Relaxed point defects in Ti2Ge3Si (C2221)

Each is one defect in a periodic cell, named by the atoms that it adds and removes. Nearby atoms may have rearranged, and its site needn't be the most stable one. Unless it was free, the lattice is the bulk crystal's, which may come from another functional.

One interstitial H atom (Ge18HSi6Ti12), relaxed in r2SCAN with the lattice free:
37
Lattice="0.0065 -8.5563 0.0081 -7.4641 -12.8286 0.0094 0.0033 -8.5479 -8.683" pbc="T T T"
Ti -6.215 -21.362 -8.651
Ti -3.732 -17.085 -8.663
Ge -6.155 -27.08 -8.618
Ge -3.677 -22.792 -8.617
Ge -1.183 -18.512 -8.625
Ti -1.223 -12.824 -8.647
Ge -7.432 -24.949 -6.484
Si -7.445 -22.074 -6.486
Ge -4.937 -20.66 -6.491
Ti -7.445 -19.241 -6.49
Si -4.973 -17.803 -6.511
Ge -2.463 -16.384 -6.497
Ti -4.962 -14.961 -6.492
Si -2.466 -13.528 -6.484
Ti -2.475 -10.683 -6.496
Ge -3.747 -18.393 -4.387
Ge -6.235 -22.785 -4.345
Ge -6.229 -19.952 -4.302
Ti -6.18 -17.09 -4.322
Ge -3.743 -15.643 -4.291
Ge -1.239 -14.248 -4.346
Ti -3.694 -12.814 -4.3
Ge -1.226 -11.381 -4.318
Ti -1.214 -8.54 -4.325
H -3.547 -11.444 -3.049
Ti -4.965 -19.2 -2.155
Ti -7.451 -23.495 -2.139
Si -7.439 -20.649 -2.141
Ge -7.405 -17.815 -2.141
Si -4.961 -16.351 -2.14
Ti -2.469 -14.926 -2.142
Ge -4.991 -13.554 -2.132
Si -2.314 -12.205 -2.143
Ge -2.458 -9.196 -2.134
Ge -6.173 -15.667 0.001
Ge -3.654 -11.399 -0.033
Ge -1.192 -7.117 -0.01
